Relaxed point defects in NiPt2Si3 (Pnma)

Each is one defect in a periodic cell, named by the atoms that it adds and removes. Nearby atoms may have rearranged, and its site needn't be the most stable one. Unless it was free, the lattice is the bulk crystal's, which may come from another functional.

One Ni vacancy (Ni15Pt32Si48), relaxed in r2SCAN:
95
Lattice="0 0 -11.7036 0 10.5295 5.8518 10.8949 0 -5.8518" pbc="T T T"
Si 9.958 1.152 -15.2
Pt 8.228 0.898 -13.527
Pt 8.228 4.367 -13.527
Pt 5.497 0.918 -12.822
Ni 10.834 7.925 -12.833
Si 9.153 6.233 -12.271
Si 3.705 2.632 -12.061
Si 9.173 2.632 -12.04
Si 1.769 0.967 -11.131
Si 7.218 0.981 -11.149
Si 7.218 4.283 -11.149
Ni 5.464 2.632 -10.571
Pt 5.412 6.163 -10.584
Pt 10.853 6.202 -10.573
Pt 10.856 9.785 -10.561
Ni 2.785 2.632 -9.935
Ni 8.253 2.632 -9.91
Pt 8.138 6.173 -9.91
Pt 8.124 9.564 -9.899
Si 4.492 0.973 -9.318
Si 9.946 0.966 -9.328
Si 4.492 4.292 -9.318
Si 9.946 4.298 -9.328
Si 4.46 7.904 -9.113
Si 9.922 7.951 -9.131
Si 0.935 2.632 -8.6
Si 6.458 2.632 -8.456
Si 0.947 6.229 -8.206
Si 6.414 6.237 -8.228
Si 6.408 9.558 -8.224
Pt 2.756 0.89 -7.658
Pt 8.215 0.902 -7.654
Pt 2.756 4.374 -7.658
Pt 8.215 4.363 -7.654
Ni 2.664 7.905 -7.637
Ni 8.133 7.89 -7.644
Pt 5.487 0.918 -6.976
Pt 5.487 4.346 -6.976
Ni 5.388 7.896 -6.987
Ni 10.834 7.869 -6.981
Pt 0.046 0.925 -6.938
Pt 0.046 4.34 -6.938
Si 3.675 6.24 -6.403
Si 9.14 6.225 -6.389
Si 3.671 9.552 -6.382
Si 9.153 9.561 -6.419
Si 3.723 2.632 -6.194
Si 9.232 2.632 -6.142
Si 1.704 7.909 -5.518
Si 7.177 7.911 -5.533
Si 7.232 0.94 -5.312
Si 1.777 0.979 -5.302
Si 1.777 4.286 -5.302
Si 7.232 4.325 -5.312
Ni 0.059 2.632 -4.706
Ni 5.545 2.632 -4.725
Pt 10.856 6.009 -4.709
Pt 5.403 6.153 -4.735
Pt 5.412 9.631 -4.732
Pt 10.853 9.592 -4.721
Ni 2.79 2.632 -4.059
Ni 8.208 2.632 -4.085
Pt 2.678 6.186 -4.052
Pt 8.138 9.621 -4.059
Pt 8.124 6.23 -4.047
Pt 2.687 9.575 -4.033
Si 4.49 0.982 -3.479
Si 9.958 4.113 -3.497
Si 4.49 4.282 -3.479
Si 9.922 7.844 -3.279
Si 4.46 7.89 -3.261
Si 1.017 2.632 -2.611
Si 6.438 2.632 -2.589
Si 0.949 6.22 -2.367
Si 6.408 6.236 -2.372
Si 0.947 9.565 -2.354
Si 6.414 9.557 -2.376
Pt 2.767 0.886 -1.807
Pt 2.767 4.379 -1.807
Ni 2.664 7.889 -1.785
Ni 8.133 7.904 -1.792
Pt 0.047 0.982 -1.126
Pt 0.047 4.283 -1.126
Pt 5.497 4.347 -1.118
Ni 5.388 7.898 -1.135
Si 3.675 9.554 -0.551
Si 3.671 6.242 -0.53
Si 9.14 9.569 -0.537
Si 1.704 7.886 0.334
Si 7.177 7.883 0.319
Si 1.769 4.298 0.573
Pt 5.403 9.641 1.116
Pt 2.687 6.219 1.819
Pt 2.678 9.608 1.8
Si 0.949 9.575 3.485
